Relaxed structures from a DFT study of Ru(dmpd)2 adsorbed on Ru(0001) precovered with 5.0 H per nm²

They can include metastable forms and reference structures, such as a clean host or a free molecule. Learned potentials proposed many of the starting structures, and made any amorphous part.

A slab (C14H30Ru101), relaxed in rev-vdW-DF2 with the first 50 atoms held:
145
Lattice="13.5531 0 0 -6.7765 11.7373 0 0 0 27.5" pbc="T T F"
Ru 0 1.565 6
Ru 2.711 1.565 6
Ru 5.421 1.565 6
Ru 8.132 1.565 6
Ru 10.842 1.565 6
Ru -1.355 3.912 6
Ru 1.355 3.912 6
Ru 4.066 3.912 6
Ru 6.777 3.912 6
Ru 9.487 3.912 6
Ru -2.711 6.26 6
Ru 0 6.26 6
Ru 2.711 6.26 6
Ru 5.421 6.26 6
Ru 8.132 6.26 6
Ru -4.066 8.607 6
Ru -1.355 8.607 6
Ru 1.355 8.607 6
Ru 4.066 8.607 6
Ru 6.776 8.607 6
Ru -5.421 10.955 6
Ru -2.711 10.955 6
Ru 0 10.955 6
Ru 2.711 10.955 6
Ru 5.421 10.955 6
Ru 1.355 0.782 8.138
Ru 4.066 0.782 8.138
Ru 6.777 0.782 8.138
Ru 9.487 0.782 8.138
Ru 12.198 0.782 8.138
Ru 0 3.13 8.138
Ru 2.711 3.13 8.138
Ru 5.421 3.13 8.138
Ru 8.132 3.13 8.138
Ru 10.843 3.13 8.138
Ru -1.355 5.477 8.138
Ru 1.355 5.477 8.138
Ru 4.066 5.477 8.138
Ru 6.777 5.477 8.138
Ru 9.487 5.477 8.138
Ru -2.711 7.825 8.138
Ru 0 7.825 8.138
Ru 2.711 7.825 8.138
Ru 5.421 7.825 8.138
Ru 8.132 7.825 8.138
Ru -4.066 10.172 8.138
Ru -1.355 10.172 8.138
Ru 1.355 10.172 8.138
Ru 4.066 10.172 8.138
Ru 6.777 10.172 8.138
Ru 1.361 3.911 10.249
Ru 0.008 1.571 10.267
Ru 2.706 1.57 10.257
Ru 5.423 1.565 10.277
Ru 8.134 1.569 10.264
Ru 10.838 1.563 10.274
Ru -1.349 3.912 10.262
Ru 4.067 3.907 10.266
Ru 6.773 3.909 10.256
Ru 9.483 3.909 10.285
Ru -2.711 6.261 10.272
Ru 0.002 6.255 10.272
Ru 2.706 6.257 10.286
Ru 5.422 6.26 10.277
Ru 8.133 6.259 10.274
Ru -4.066 8.61 10.251
Ru -1.358 8.604 10.261
Ru 1.355 8.609 10.264
Ru 4.067 8.602 10.255
Ru 6.777 8.605 10.265
Ru 2.712 10.95 10.268
Ru 5.418 10.95 10.286
Ru -5.42 10.951 10.272
Ru -2.709 10.953 10.271
Ru 0.002 10.955 10.273
Ru 1.391 0.772 12.346
Ru 4.064 0.799 12.348
Ru 2.719 3.131 12.32
Ru 5.417 3.143 12.334
Ru -1.386 5.5 12.343
Ru 9.485 5.484 12.338
Ru -2.736 7.835 12.344
Ru 8.151 7.812 12.348
Ru -1.354 10.164 12.348
Ru 1.351 10.178 12.336
Ru 9.445 0.747 12.375
Ru 6.786 0.779 12.355
Ru 12.23 0.765 12.351
Ru -0.016 3.108 12.376
Ru 8.102 3.144 12.354
Ru 10.847 3.174 12.372
Ru 1.369 5.444 12.352
Ru 4.066 5.437 12.358
Ru 6.796 5.449 12.354
Ru 0.004 7.847 12.37
Ru 2.708 7.834 12.374
Ru 5.428 7.846 12.373
Ru -4.059 10.157 12.356
Ru 4.063 10.159 12.354
Ru 6.775 10.158 12.363
H 5.411 0.011 13.424
H 9.413 2.324 13.396
H 6.8 7.049 13.416
H -1.382 7.086 13.415
H 1.357 7.056 13.415
H 4.069 7.061 13.413
H -5.419 10.963 13.435
H 4.018 11.692 13.417
C -1.138 2.512 14.192
H 11.403 2.972 14.376
H 12.354 1.431 14.469
H -1.221 5.039 14.842
C -0.118 3.206 14.985
H 1.027 1.391 15.155
H 2.029 2.885 15.198
C -0.315 4.6 15.289
C 1.065 2.438 15.492
H 0.432 7.506 15.749
H 9.812 3.182 15.986
H -1.204 6.936 16.116
H 10.187 4.914 16.21
C 0.378 5.434 16.209
C -0.148 6.83 16.402
H 1.135 2.374 16.639
C 9.999 3.966 16.734
H 2.225 4.333 16.676
H 12.792 0.057 17.106
C 1.409 4.942 17.066
H 11.015 1.546 17.156
Ru -0.286 3.569 17.256
H 9.069 4.102 17.312
H -0.011 7.168 17.438
C 11.123 3.624 17.676
C 11.531 2.265 17.801
H 1.712 5.608 17.877
H 0.7 0.289 18.109
C 13.158 0.383 18.09
H -1.923 5.678 18.061
C -0.827 1.789 18.438
C -1.707 4.654 18.384
H 5.984 11.424 18.846
C 0.044 2.617 19.209
H 1.015 2.178 19.453
H -1.554 4.578 19.462
H -0.325 3.299 19.971

A slab (C14H30Ru101), relaxed in rev-vdW-DF2 with the first 50 atoms held:
145
Lattice="13.5531 0 0 -6.7765 11.7373 0 0 0 27.5" pbc="T T F"
Ru 0 1.565 6
Ru 2.711 1.565 6
Ru 5.421 1.565 6
Ru 8.132 1.565 6
Ru 10.842 1.565 6
Ru -1.355 3.912 6
Ru 1.355 3.912 6
Ru 4.066 3.912 6
Ru 6.777 3.912 6
Ru 9.487 3.912 6
Ru -2.711 6.26 6
Ru 0 6.26 6
Ru 2.711 6.26 6
Ru 5.421 6.26 6
Ru 8.132 6.26 6
Ru -4.066 8.607 6
Ru -1.355 8.607 6
Ru 1.355 8.607 6
Ru 4.066 8.607 6
Ru 6.776 8.607 6
Ru -5.421 10.955 6
Ru -2.711 10.955 6
Ru 0 10.955 6
Ru 2.711 10.955 6
Ru 5.421 10.955 6
Ru 1.355 0.782 8.138
Ru 4.066 0.782 8.138
Ru 6.777 0.782 8.138
Ru 9.487 0.782 8.138
Ru 12.198 0.782 8.138
Ru 0 3.13 8.138
Ru 2.711 3.13 8.138
Ru 5.421 3.13 8.138
Ru 8.132 3.13 8.138
Ru 10.843 3.13 8.138
Ru -1.355 5.477 8.138
Ru 1.355 5.477 8.138
Ru 4.066 5.477 8.138
Ru 6.777 5.477 8.138
Ru 9.487 5.477 8.138
Ru -2.711 7.825 8.138
Ru 0 7.825 8.138
Ru 2.711 7.825 8.138
Ru 5.421 7.825 8.138
Ru 8.132 7.825 8.138
Ru -4.066 10.172 8.138
Ru -1.355 10.172 8.138
Ru 1.355 10.172 8.138
Ru 4.066 10.172 8.138
Ru 6.777 10.172 8.138
Ru 4.07 3.916 10.246
Ru -5.418 10.947 10.243
Ru 0.001 1.565 10.283
Ru 2.713 1.561 10.276
Ru 5.428 1.567 10.271
Ru 8.136 1.561 10.278
Ru 10.845 1.563 10.278
Ru -1.355 3.909 10.254
Ru 1.361 3.916 10.265
Ru 6.771 3.905 10.262
Ru 9.489 3.915 10.258
Ru -2.709 6.257 10.276
Ru 0.002 6.258 10.269
Ru 2.71 6.256 10.264
Ru 5.422 6.259 10.269
Ru 8.135 6.257 10.275
Ru -4.06 8.618 10.268
Ru -1.355 8.611 10.278
Ru 1.363 8.61 10.269
Ru 4.061 8.61 10.266
Ru 6.78 8.613 10.28
Ru -2.717 10.946 10.286
Ru 5.424 10.949 10.267
Ru -0.007 10.95 10.265
Ru 2.714 10.951 10.269
Ru 1.346 0.766 12.342
Ru 6.798 0.763 12.339
Ru 12.182 0.762 12.35
Ru 2.719 3.153 12.329
Ru 5.41 3.159 12.336
Ru -1.351 5.469 12.348
Ru 6.778 5.466 12.346
Ru 9.491 5.47 12.328
Ru -2.707 7.802 12.338
Ru -0.002 7.834 12.35
Ru 5.424 7.827 12.344
Ru 8.141 7.788 12.335
Ru -1.331 10.164 12.334
Ru 1.347 10.182 12.349
Ru 4.082 10.179 12.35
Ru 6.763 10.186 12.343
Ru 4.103 0.798 12.363
Ru 9.496 0.756 12.358
Ru 8.135 3.146 12.371
Ru 10.845 3.143 12.372
Ru 0.012 3.152 12.365
Ru 1.349 5.477 12.36
Ru 4.076 5.463 12.355
Ru 2.714 7.822 12.377
Ru -4.057 10.137 12.46
H -1.351 2.374 13.418
H 1.373 2.378 13.405
H 6.766 2.38 13.404
H 9.487 2.37 13.419
H 2.718 6.258 13.435
H -1.352 7.037 13.435
H 6.742 7.015 13.421
H 2.71 9.394 13.43
H 3.205 1.085 14.199
C -5.122 10.796 14.26
H 1.664 0.148 14.49
H 7.425 10.386 14.512
H 8.16 8.196 14.731
C -4.034 9.91 14.72
C 4.093 1.021 14.87
H 0.065 11.642 14.933
H 4.592 1.973 15.058
H -3.705 7.798 15.153
C -4.492 8.561 15.253
C -2.75 10.311 15.304
C -2.044 11.552 15.286
H -2.189 9.468 15.722
C -0.63 11.616 15.796
H 0.531 1.069 16.167
H 1.548 2.611 16.235
H -4.755 8.651 16.321
H 6.316 0.791 16.386
H -0.366 10.736 16.397
Ru 2.963 0.064 16.527
C 1.375 1.603 16.62
C 1.817 1.266 17.915
H -6.069 11.054 18.136
H -1.795 10.943 18.234
C -5.11 11.576 18.237
H 2.973 3.043 18.345
C -2.687 11.575 18.31
H -3.122 8.848 18.384
C -3.927 10.849 18.516
H -4.902 8.913 18.563
H 4.295 0.792 18.796
C 2.351 2.3 18.867
C -3.955 9.388 18.858
H 1.497 2.836 19.314
H 2.922 1.867 19.696
H -3.846 9.262 19.948

A slab (C14H30Ru101), relaxed in rev-vdW-DF2 with the first 50 atoms held:
145
Lattice="13.5531 0 0 -6.7765 11.7373 0 0 0 27.5" pbc="T T F"
Ru 0 1.565 6
Ru 2.711 1.565 6
Ru 5.421 1.565 6
Ru 8.132 1.565 6
Ru 10.842 1.565 6
Ru -1.355 3.912 6
Ru 1.355 3.912 6
Ru 4.066 3.912 6
Ru 6.777 3.912 6
Ru 9.487 3.912 6
Ru -2.711 6.26 6
Ru 0 6.26 6
Ru 2.711 6.26 6
Ru 5.421 6.26 6
Ru 8.132 6.26 6
Ru -4.066 8.607 6
Ru -1.355 8.607 6
Ru 1.355 8.607 6
Ru 4.066 8.607 6
Ru 6.776 8.607 6
Ru -5.421 10.955 6
Ru -2.711 10.955 6
Ru 0 10.955 6
Ru 2.711 10.955 6
Ru 5.421 10.955 6
Ru 1.355 0.782 8.138
Ru 4.066 0.782 8.138
Ru 6.777 0.782 8.138
Ru 9.487 0.782 8.138
Ru 12.198 0.782 8.138
Ru 0 3.13 8.138
Ru 2.711 3.13 8.138
Ru 5.421 3.13 8.138
Ru 8.132 3.13 8.138
Ru 10.843 3.13 8.138
Ru -1.355 5.477 8.138
Ru 1.355 5.477 8.138
Ru 4.066 5.477 8.138
Ru 6.777 5.477 8.138
Ru 9.487 5.477 8.138
Ru -2.711 7.825 8.138
Ru 0 7.825 8.138
Ru 2.711 7.825 8.138
Ru 5.421 7.825 8.138
Ru 8.132 7.825 8.138
Ru -4.066 10.172 8.138
Ru -1.355 10.172 8.138
Ru 1.355 10.172 8.138
Ru 4.066 10.172 8.138
Ru 6.777 10.172 8.138
Ru -5.422 10.949 10.235
Ru 0.002 1.561 10.276
Ru 2.711 1.564 10.278
Ru 5.429 1.567 10.273
Ru 8.132 1.562 10.272
Ru 10.847 1.564 10.274
Ru -1.357 3.912 10.267
Ru 1.362 3.913 10.269
Ru 4.068 3.915 10.252
Ru 6.774 3.911 10.278
Ru 9.488 3.916 10.253
Ru -2.713 6.26 10.27
Ru 0.003 6.258 10.276
Ru 2.712 6.258 10.266
Ru 5.422 6.259 10.269
Ru 8.13 6.254 10.276
Ru -4.065 8.616 10.263
Ru -1.355 8.612 10.276
Ru 1.36 8.605 10.28
Ru 4.069 8.605 10.267
Ru 6.776 8.612 10.28
Ru 5.423 10.948 10.263
Ru -2.72 10.952 10.277
Ru -0.005 10.951 10.269
Ru 2.716 10.951 10.269
Ru 1.351 0.766 12.341
Ru 6.807 0.784 12.342
Ru 9.488 0.777 12.336
Ru 12.154 0.776 12.345
Ru 8.153 3.136 12.349
Ru 2.739 3.162 12.339
Ru 5.416 3.152 12.346
Ru 4.082 5.469 12.334
Ru 6.771 5.48 12.336
Ru 9.48 5.458 12.325
Ru -2.72 7.797 12.331
Ru 5.424 7.805 12.332
Ru 8.127 7.779 12.326
Ru -1.347 10.182 12.342
Ru 4.079 10.18 12.349
Ru 6.759 10.173 12.349
Ru 4.099 0.796 12.367
Ru 0.003 3.133 12.395
Ru 10.814 3.124 12.351
Ru -1.394 5.47 12.374
Ru 1.392 5.477 12.377
Ru -0.013 7.835 12.405
Ru 2.75 7.803 12.377
Ru -4.06 10.132 12.433
Ru 1.366 10.212 12.375
H 12.178 2.332 13.424
H 1.369 2.352 13.399
H 6.79 2.368 13.416
H -0.008 4.675 13.417
H -1.404 7.033 13.443
H 1.395 7.027 13.43
H 0 9.417 13.431
H 2.754 9.412 13.42
H 3.161 1.035 14.2
C -5.227 10.776 14.17
H 7.3 10.379 14.412
H 1.57 0.12 14.452
H 8.006 8.146 14.528
C -4.165 9.857 14.65
C 4.033 0.94 14.889
H -0.038 11.539 15.033
H 4.558 1.873 15.097
H -3.899 7.739 15.115
C -4.682 8.51 15.133
C -2.91 10.232 15.315
C -2.159 11.448 15.316
H -2.386 9.372 15.747
C -0.759 11.471 15.869
H 0.441 1.088 16.108
H 1.493 2.604 16.233
H 8.483 8.596 16.164
H -0.522 10.559 16.434
Ru 2.831 0.013 16.517
H 6.172 0.612 16.513
C 1.285 1.593 16.596
C 1.68 1.222 17.896
H -6.262 11.039 18.046
C -5.292 11.532 18.187
H -3.391 8.743 18.311
H -1.998 10.799 18.254
C -2.872 11.456 18.32
H 2.871 2.96 18.387
H 8.383 8.858 18.45
C -4.138 10.764 18.48
H 4.126 0.657 18.831
C -4.218 9.295 18.781
C 2.22 2.223 18.88
H 1.371 2.771 19.322
H 2.763 1.758 19.712
H -4.139 9.136 19.869

A slab (C14H30Ru101), relaxed in rev-vdW-DF2 with the first 50 atoms held:
145
Lattice="13.5531 0 0 -6.7765 11.7373 0 0 0 27.5" pbc="T T F"
Ru 0 1.565 6
Ru 2.711 1.565 6
Ru 5.421 1.565 6
Ru 8.132 1.565 6
Ru 10.842 1.565 6
Ru -1.355 3.912 6
Ru 1.355 3.912 6
Ru 4.066 3.912 6
Ru 6.777 3.912 6
Ru 9.487 3.912 6
Ru -2.711 6.26 6
Ru 0 6.26 6
Ru 2.711 6.26 6
Ru 5.421 6.26 6
Ru 8.132 6.26 6
Ru -4.066 8.607 6
Ru -1.355 8.607 6
Ru 1.355 8.607 6
Ru 4.066 8.607 6
Ru 6.776 8.607 6
Ru -5.421 10.955 6
Ru -2.711 10.955 6
Ru 0 10.955 6
Ru 2.711 10.955 6
Ru 5.421 10.955 6
Ru 1.355 0.782 8.138
Ru 4.066 0.782 8.138
Ru 6.777 0.782 8.138
Ru 9.487 0.782 8.138
Ru 12.198 0.782 8.138
Ru 0 3.13 8.138
Ru 2.711 3.13 8.138
Ru 5.421 3.13 8.138
Ru 8.132 3.13 8.138
Ru 10.843 3.13 8.138
Ru -1.355 5.477 8.138
Ru 1.355 5.477 8.138
Ru 4.066 5.477 8.138
Ru 6.777 5.477 8.138
Ru 9.487 5.477 8.138
Ru -2.711 7.825 8.138
Ru 0 7.825 8.138
Ru 2.711 7.825 8.138
Ru 5.421 7.825 8.138
Ru 8.132 7.825 8.138
Ru -4.066 10.172 8.138
Ru -1.355 10.172 8.138
Ru 1.355 10.172 8.138
Ru 4.066 10.172 8.138
Ru 6.777 10.172 8.138
Ru 2.711 6.266 10.25
Ru -0.006 1.564 10.254
Ru 2.714 1.561 10.272
Ru 5.423 1.565 10.272
Ru 8.13 1.561 10.277
Ru 10.85 1.564 10.253
Ru -1.354 3.913 10.28
Ru 1.357 3.91 10.275
Ru 4.066 3.915 10.278
Ru 6.775 3.91 10.286
Ru 9.484 3.909 10.284
Ru -2.707 6.254 10.258
Ru 0.003 6.259 10.267
Ru 5.417 6.255 10.261
Ru 8.134 6.265 10.257
Ru -4.064 8.602 10.267
Ru -1.355 8.607 10.275
Ru 1.356 8.601 10.257
Ru 4.065 8.607 10.273
Ru 6.779 8.607 10.271
Ru -5.42 10.959 10.264
Ru -2.709 10.96 10.284
Ru 0.006 10.957 10.277
Ru 2.708 10.957 10.269
Ru 5.423 10.958 10.273
Ru 1.335 0.793 12.347
Ru 9.517 0.795 12.348
Ru 12.201 0.79 12.331
Ru 2.698 3.135 12.329
Ru 1.378 5.482 12.347
Ru 4.036 5.503 12.343
Ru -2.706 7.817 12.349
Ru 0.009 7.833 12.332
Ru 2.703 7.822 12.33
Ru 8.127 7.83 12.333
Ru 1.367 10.139 12.347
Ru 4.066 0.786 12.358
Ru 6.774 0.775 12.369
Ru 0.015 3.103 12.352
Ru 5.395 3.116 12.394
Ru 8.156 3.114 12.356
Ru 10.841 3.094 12.357
Ru -1.346 5.495 12.375
Ru 6.787 5.51 12.369
Ru 9.486 5.491 12.37
Ru 5.427 7.821 12.351
Ru -1.334 10.149 12.35
Ru -4.082 10.155 12.374
Ru 4.064 10.174 12.351
Ru 6.786 10.17 12.352
H -2.707 4.719 13.413
H 0.029 4.704 13.415
H 8.122 4.716 13.43
H 5.415 4.836 13.373
H -2.72 9.363 13.426
H 5.418 9.389 13.428
H -4.13 11.722 13.414
H 1.443 11.674 13.38
H 5.821 2.86 14.559
H 6.938 1.513 14.653
H 2.007 2.456 14.915
C 4.956 3.017 15.231
H 4.649 4.059 15.34
H -0.912 9.704 15.292
C 6.844 0.795 15.486
C 4.003 2.017 15.564
C 5.666 0.046 15.734
H 7.795 0.307 15.719
C 4.354 0.633 15.693
C 2.586 2.421 15.861
H -3.236 11.712 16.015
C -0.996 10.351 16.185
H 2.547 3.43 16.296
H 2.076 1.713 16.529
H 8.248 3.185 16.726
H 6.783 4.304 16.701
H -1.868 10.016 16.764
H -0.085 10.201 16.782
Ru 5.687 1.852 17.005
C 7.252 3.411 17.118
C 6.901 2.933 18.402
C 5.473 3.136 18.726
H 4.986 4.116 18.671
H 8.681 1.783 18.84
H -2.019 11.562 18.814
C 5.404 0.706 18.87
H 2.721 1.172 18.894
H 2.797 2.959 18.902
C 4.724 1.967 19.019
H 6.369 0.505 19.33
C 3.251 2.043 19.304
C 7.93 2.397 19.36
H 8.459 3.249 19.818
H 7.497 1.817 20.184
H 3.09 2.037 20.395

A slab (C14H30Ru101), relaxed in rev-vdW-DF2 with the first 50 atoms held:
145
Lattice="13.5531 0 0 -6.7765 11.7373 0 0 0 27.5" pbc="T T F"
Ru 0 1.565 6
Ru 2.711 1.565 6
Ru 5.421 1.565 6
Ru 8.132 1.565 6
Ru 10.842 1.565 6
Ru -1.355 3.912 6
Ru 1.355 3.912 6
Ru 4.066 3.912 6
Ru 6.776 3.912 6
Ru 9.487 3.912 6
Ru -2.711 6.26 6
Ru 0 6.26 6
Ru 2.711 6.26 6
Ru 5.421 6.26 6
Ru 8.132 6.26 6
Ru -4.066 8.607 6
Ru -1.355 8.607 6
Ru 1.355 8.607 6
Ru 4.066 8.607 6
Ru 6.776 8.607 6
Ru -5.421 10.955 6
Ru -2.711 10.955 6
Ru 0 10.955 6
Ru 2.711 10.955 6
Ru 5.421 10.955 6
Ru 1.355 0.782 8.138
Ru 4.066 0.782 8.138
Ru 6.776 0.782 8.138
Ru 9.487 0.782 8.138
Ru 12.198 0.782 8.138
Ru 0 3.13 8.138
Ru 2.711 3.13 8.138
Ru 5.421 3.13 8.138
Ru 8.132 3.13 8.138
Ru 10.842 3.13 8.138
Ru -1.355 5.477 8.138
Ru 1.355 5.477 8.138
Ru 4.066 5.477 8.138
Ru 6.776 5.477 8.138
Ru 9.487 5.477 8.138
Ru -2.711 7.825 8.138
Ru 0 7.825 8.138
Ru 2.711 7.825 8.138
Ru 5.421 7.825 8.138
Ru 8.132 7.825 8.138
Ru -4.066 10.172 8.138
Ru -1.355 10.172 8.138
Ru 1.355 10.172 8.138
Ru 4.066 10.172 8.138
Ru 6.776 10.172 8.138
Ru -0.006 1.563 10.254
Ru 2.713 1.561 10.272
Ru 5.422 1.564 10.271
Ru 8.129 1.561 10.277
Ru 10.85 1.563 10.253
Ru -1.354 3.913 10.28
Ru 1.357 3.91 10.276
Ru 4.066 3.915 10.277
Ru 6.775 3.909 10.287
Ru 9.484 3.908 10.284
Ru -2.707 6.254 10.258
Ru 0.003 6.259 10.267
Ru 2.71 6.266 10.251
Ru 5.417 6.255 10.261
Ru 8.133 6.264 10.257
Ru -4.064 8.601 10.267
Ru -1.355 8.607 10.275
Ru 1.356 8.601 10.257
Ru 4.064 8.607 10.274
Ru 6.779 8.607 10.271
Ru -5.42 10.959 10.264
Ru -2.709 10.959 10.284
Ru 0.006 10.957 10.278
Ru 2.708 10.957 10.27
Ru 5.422 10.958 10.274
Ru 1.334 0.793 12.346
Ru 9.516 0.794 12.348
Ru 12.201 0.79 12.331
Ru 2.698 3.136 12.328
Ru 1.378 5.482 12.348
Ru 4.037 5.502 12.343
Ru -2.707 7.817 12.349
Ru 0.009 7.832 12.333
Ru 2.702 7.822 12.33
Ru 8.127 7.829 12.334
Ru 1.366 10.139 12.348
Ru 4.066 0.785 12.358
Ru 6.773 0.776 12.37
Ru 0.015 3.102 12.352
Ru 5.395 3.116 12.389
Ru 8.154 3.113 12.357
Ru 10.841 3.094 12.357
Ru -1.346 5.494 12.375
Ru 6.785 5.507 12.37
Ru 9.486 5.491 12.371
Ru 5.426 7.821 12.352
Ru -1.334 10.148 12.35
Ru -4.083 10.153 12.374
Ru 4.064 10.173 12.351
Ru 6.785 10.169 12.352
H -2.707 4.718 13.413
H 0.029 4.703 13.415
H 8.123 4.715 13.43
H 5.415 4.829 13.381
H -2.722 9.363 13.427
H 5.419 9.389 13.429
H -4.133 11.718 13.411
H 1.438 11.677 13.384
H 5.707 2.853 14.57
H 6.894 1.564 14.668
H 1.91 2.291 14.928
C 4.84 2.975 15.247
H -0.815 9.71 15.259
H 4.492 4.006 15.351
C 6.822 0.834 15.491
C 3.926 1.937 15.566
C 5.672 0.035 15.724
H 7.787 0.379 15.729
C 4.336 0.567 15.681
C 2.493 2.276 15.871
H -3.226 11.609 15.992
C -0.934 10.342 16.159
H 2.412 3.279 16.314
H 2.019 1.542 16.537
H -1.796 9.963 16.726
H 8.098 3.291 16.759
H 6.58 4.337 16.75
H -0.023 10.223 16.761
Ru 5.608 1.827 17.014
C 7.092 3.461 17.153
C 6.763 2.946 18.429
H 4.792 4.03 18.708
C 5.326 3.074 18.751
H -2.006 11.469 18.793
C 5.373 0.642 18.862
H 2.671 0.975 18.882
H 8.601 1.889 18.857
H 2.66 2.763 18.908
C 4.633 1.866 19.024
H 6.346 0.483 19.322
C 3.157 1.867 19.303
C 7.814 2.45 19.384
H 8.292 3.322 19.862
H 7.409 1.831 20.193
H 2.991 1.841 20.393

A slab (H8Ru100), relaxed in rev-vdW-DF2 with the first 50 atoms held:
108
Lattice="13.5531 0 0 -6.7765 11.7373 0 0 0 27.5" pbc="T T F"
Ru 0 1.565 6
Ru 2.711 1.565 6
Ru 5.421 1.565 6
Ru 8.132 1.565 6
Ru 10.842 1.565 6
Ru -1.355 3.912 6
Ru 1.355 3.912 6
Ru 4.066 3.912 6
Ru 6.777 3.912 6
Ru 9.487 3.912 6
Ru -2.711 6.26 6
Ru 0 6.26 6
Ru 2.711 6.26 6
Ru 5.421 6.26 6
Ru 8.132 6.26 6
Ru -4.066 8.607 6
Ru -1.355 8.607 6
Ru 1.355 8.607 6
Ru 4.066 8.607 6
Ru 6.776 8.607 6
Ru -5.421 10.955 6
Ru -2.711 10.955 6
Ru 0 10.955 6
Ru 2.711 10.955 6
Ru 5.421 10.955 6
Ru 1.355 0.782 8.138
Ru 4.066 0.782 8.138
Ru 6.777 0.782 8.138
Ru 9.487 0.782 8.138
Ru 12.198 0.782 8.138
Ru 0 3.13 8.138
Ru 2.711 3.13 8.138
Ru 5.421 3.13 8.138
Ru 8.132 3.13 8.138
Ru 10.843 3.13 8.138
Ru -1.355 5.477 8.138
Ru 1.355 5.477 8.138
Ru 4.066 5.477 8.138
Ru 6.777 5.477 8.138
Ru 9.487 5.477 8.138
Ru -2.711 7.825 8.138
Ru 0 7.825 8.138
Ru 2.711 7.825 8.138
Ru 5.421 7.825 8.138
Ru 8.132 7.825 8.138
Ru -4.066 10.172 8.138
Ru -1.355 10.172 8.138
Ru 1.355 10.172 8.138
Ru 4.066 10.172 8.138
Ru 6.777 10.172 8.138
Ru 0.005 1.57 10.265
Ru 2.708 1.57 10.265
Ru 5.423 1.567 10.278
Ru 8.134 1.571 10.265
Ru 10.845 1.566 10.284
Ru -1.352 3.91 10.258
Ru 1.354 3.908 10.264
Ru 4.068 3.909 10.264
Ru 6.773 3.91 10.256
Ru 9.487 3.909 10.273
Ru -2.708 6.262 10.273
Ru 0.002 6.259 10.281
Ru 2.711 6.259 10.282
Ru 5.423 6.26 10.28
Ru 8.133 6.26 10.272
Ru -4.064 8.612 10.251
Ru -1.358 8.602 10.262
Ru 1.355 8.609 10.264
Ru 4.067 8.602 10.254
Ru 6.779 8.606 10.264
Ru 2.712 10.95 10.27
Ru -5.419 10.953 10.273
Ru -2.709 10.954 10.272
Ru 0.003 10.955 10.274
Ru 5.42 10.954 10.271
Ru 4.069 0.796 12.348
Ru 12.218 0.787 12.349
Ru 0 3.129 12.327
Ru 2.71 3.132 12.328
Ru 5.42 3.145 12.332
Ru 8.118 3.146 12.349
Ru 9.495 5.474 12.335
Ru -2.733 7.834 12.344
Ru 8.151 7.813 12.344
Ru -1.35 10.167 12.346
Ru 1.352 10.177 12.335
Ru 4.073 10.166 12.348
Ru 1.359 0.801 12.356
Ru 6.787 0.779 12.352
Ru 9.475 0.768 12.376
Ru 10.855 3.156 12.354
Ru 1.362 5.438 12.357
Ru 4.072 5.443 12.356
Ru -1.372 5.455 12.354
Ru 6.796 5.453 12.352
Ru 0.002 7.841 12.374
Ru 2.709 7.839 12.373
Ru 5.431 7.845 12.37
Ru -4.059 10.159 12.355
Ru 6.771 10.169 12.359
H 5.419 0.004 13.425
H 9.462 2.355 13.413
H 6.803 7.05 13.416
H -1.377 7.058 13.41
H 1.357 7.056 13.415
H 4.07 7.066 13.41
H -5.415 10.964 13.417
H 4.07 11.72 13.423
